Relaxed structures: P6/mmm HfB2(0001) on Fm-3m Pd(111)

3 cells of HfB2(0001) on 4 of Pd(111), with [01-10] along [10-1]; the film is strained by +1.6% and +1.6% in the plane and −0.4% along its normal. The learned potential PET-MAD placed the film on the substrate, for up to three pairs of terminations. DFT then relaxed up to 6 Å on each side of the interface, with the rest of the substrate held and the rest of the film rigid, and the same atoms of each slab alone.

The interface (24 B, 12 Hf and 24 Pd atoms), relaxed in r2SCAN+rVV10:
60
Lattice="5.5115 0 0 -2.7557 4.7731 0 0 0 38.4" pbc="T T F"
Pd 1.381 0.795 6.513
Pd 4.136 0.795 6.513
Pd 0.003 3.182 6.513
Pd 2.758 3.182 6.513
Pd 0.001 1.588 8.768
Pd 2.757 1.588 8.768
Pd -1.377 3.974 8.768
Pd 1.379 3.974 8.768
Pd 0 0 10.995
Pd 2.756 0 10.995
Pd -1.378 2.387 10.995
Pd 1.378 2.387 10.995
Pd 1.357 0.792 13.236
Pd 4.119 0.795 13.235
Pd -0.025 3.184 13.237
Pd 2.728 3.175 13.232
Pd -0.013 1.604 15.499
Pd 2.739 1.565 15.489
Pd -1.452 3.953 15.49
Pd 1.343 3.981 15.492
Pd -0.098 4.688 17.716
Pd 5.443 0.056 17.836
Pd 1.471 2.411 17.761
Pd 4.139 2.332 17.86
Hf 3.32 0.47 20.058
Hf 0.509 2.027 20.058
Hf 3.298 3.623 20.055
B 1.457 0.448 21.738
B 2.374 2.04 21.743
B -0.379 3.633 21.74
B 1.456 3.628 21.738
B 5.132 0.448 21.755
B 4.211 2.04 21.759
Hf 3.293 0.448 23.479
Hf 0.539 2.039 23.479
Hf 3.294 3.63 23.479
B 1.456 0.448 25.194
B 5.131 0.448 25.194
B 2.375 2.039 25.194
B 4.212 2.039 25.194
B -0.381 3.63 25.194
B 1.456 3.63 25.194
Hf 3.294 0.448 26.925
Hf 0.538 2.039 26.925
Hf 3.294 3.63 26.925
B 1.457 0.447 28.634
B 5.131 0.446 28.633
B 2.376 2.037 28.633
B 4.213 2.038 28.634
B -0.38 3.628 28.633
B 1.457 3.629 28.634
Hf 3.293 0.446 30.376
Hf 0.537 2.037 30.376
Hf 3.293 3.628 30.376
B 1.458 0.445 31.95
B 4.214 2.036 31.95
B 1.458 3.627 31.95
B 5.133 0.447 31.953
B 2.377 2.038 31.953
B -0.378 3.629 31.953

The strained slab of P6/mmm HfB2(0001) alone (24 B and 12 Hf atoms), relaxed in r2SCAN+rVV10:
36
Lattice="5.5115 0 0 -2.7557 4.7731 0 0 0 25.6" pbc="T T F"
Hf 3.27 0.424 6.877
Hf 0.515 2.015 6.877
Hf 3.27 3.606 6.877
B 1.433 0.423 8.534
B 5.108 0.424 8.534
B 2.352 2.016 8.534
B 4.189 2.014 8.534
B -0.403 3.607 8.534
B 1.433 3.605 8.534
Hf 3.271 0.424 10.264
Hf 0.515 2.015 10.264
Hf 3.271 3.606 10.264
B 1.433 0.424 11.981
B 5.108 0.424 11.981
B 2.352 2.015 11.981
B 4.189 2.015 11.981
B -0.404 3.606 11.981
B 1.433 3.606 11.981
Hf 3.271 0.424 13.711
Hf 0.515 2.015 13.711
Hf 3.271 3.606 13.711
B 1.434 0.422 15.421
B 5.108 0.422 15.42
B 2.352 2.013 15.42
B 4.19 2.013 15.421
B -0.403 3.604 15.42
B 1.434 3.604 15.421
Hf 3.27 0.422 17.163
Hf 0.514 2.013 17.163
Hf 3.27 3.604 17.163
B 1.435 0.42 18.736
B 5.11 0.423 18.739
B 2.354 2.014 18.739
B 4.191 2.011 18.736
B -0.402 3.605 18.739
B 1.435 3.602 18.736

The interface (24 B, 12 Hf and 24 Pd atoms), relaxed in r2SCAN+rVV10:
60
Lattice="5.5115 0 0 -2.7557 4.7731 0 0 0 38.4" pbc="T T F"
Pd 1.381 0.795 6.657
Pd 4.136 0.795 6.657
Pd 0.003 3.182 6.657
Pd 2.758 3.182 6.657
Pd 0.001 1.588 8.912
Pd 2.757 1.588 8.912
Pd -1.377 3.974 8.912
Pd 1.379 3.974 8.912
Pd 0 0 11.14
Pd 2.756 0 11.14
Pd -1.378 2.387 11.14
Pd 1.378 2.387 11.14
Pd 1.375 0.797 13.37
Pd 4.121 0.797 13.372
Pd -0.008 3.191 13.372
Pd 2.746 3.187 13.405
Pd -0.009 1.595 15.576
Pd 2.746 1.572 15.65
Pd -1.367 3.994 15.65
Pd 1.343 3.996 15.656
Pd 1.383 2.381 17.85
Pd -2.751 4.769 17.85
Pd -1.371 2.381 17.852
Pd 0.004 4.769 18.331
B 1.838 1.59 19.843
B 3.683 1.587 19.84
B -0.913 3.173 19.84
B 0.927 3.171 19.844
B -1.837 4.77 19.843
B 1.849 4.768 19.844
Hf 0.005 1.586 21.494
Hf 2.763 3.176 21.491
Hf 0.006 4.768 21.489
B 1.844 1.586 23.217
B 3.68 1.584 23.217
B -0.912 3.178 23.217
B 0.924 3.176 23.217
B -1.831 4.767 23.217
B 1.844 4.769 23.217
Hf 0.006 1.586 24.933
Hf 2.762 3.177 24.933
Hf 0.006 4.768 24.933
B 1.843 1.586 26.663
B 3.68 1.586 26.663
B -0.912 3.177 26.663
B 0.925 3.177 26.663
B -1.831 4.768 26.663
B 1.843 4.768 26.663
Hf 0.004 1.585 28.383
Hf 2.76 3.176 28.383
Hf 0.004 4.767 28.383
B 1.841 1.583 30.085
B 3.677 1.584 30.085
B -0.915 3.174 30.085
B 0.922 3.175 30.085
B -1.834 4.766 30.085
B 1.841 4.765 30.085
Hf 0.005 1.586 31.783
Hf 2.761 3.177 31.783
Hf 0.005 4.768 31.783

The strained slab of P6/mmm HfB2(0001) alone (24 B and 12 Hf atoms), relaxed in r2SCAN+rVV10:
36
Lattice="5.5115 0 0 -2.7557 4.7731 0 0 0 25.6" pbc="T T F"
B 0.929 0.01 6.803
B 1.836 1.578 6.803
B 3.686 1.601 6.803
B -0.921 3.17 6.803
B 0.929 3.191 6.803
B 1.835 4.76 6.803
Hf 0.005 1.589 8.398
Hf 2.76 3.18 8.397
Hf 0.004 4.771 8.398
B 1.842 1.59 10.162
B 3.678 1.588 10.162
B -0.914 3.182 10.162
B 0.922 3.179 10.162
B -1.833 4.771 10.162
B 1.842 4.772 10.162
Hf 0.005 1.589 11.889
Hf 2.76 3.18 11.889
Hf 0.005 4.771 11.889
B 1.842 1.589 13.619
B 3.679 1.589 13.619
B -0.914 3.18 13.619
B 0.923 3.18 13.619
B -1.833 4.771 13.619
B 1.842 4.771 13.619
Hf 0.002 1.589 15.339
Hf 2.758 3.18 15.339
Hf 0.002 4.771 15.339
B 1.839 1.587 17.041
B 3.676 1.588 17.041
B -0.917 3.178 17.041
B 0.92 3.179 17.041
B -1.836 4.77 17.041
B 1.839 4.769 17.041
Hf 0.003 1.59 18.739
Hf 2.759 3.181 18.739
Hf 0.003 4.772 18.739
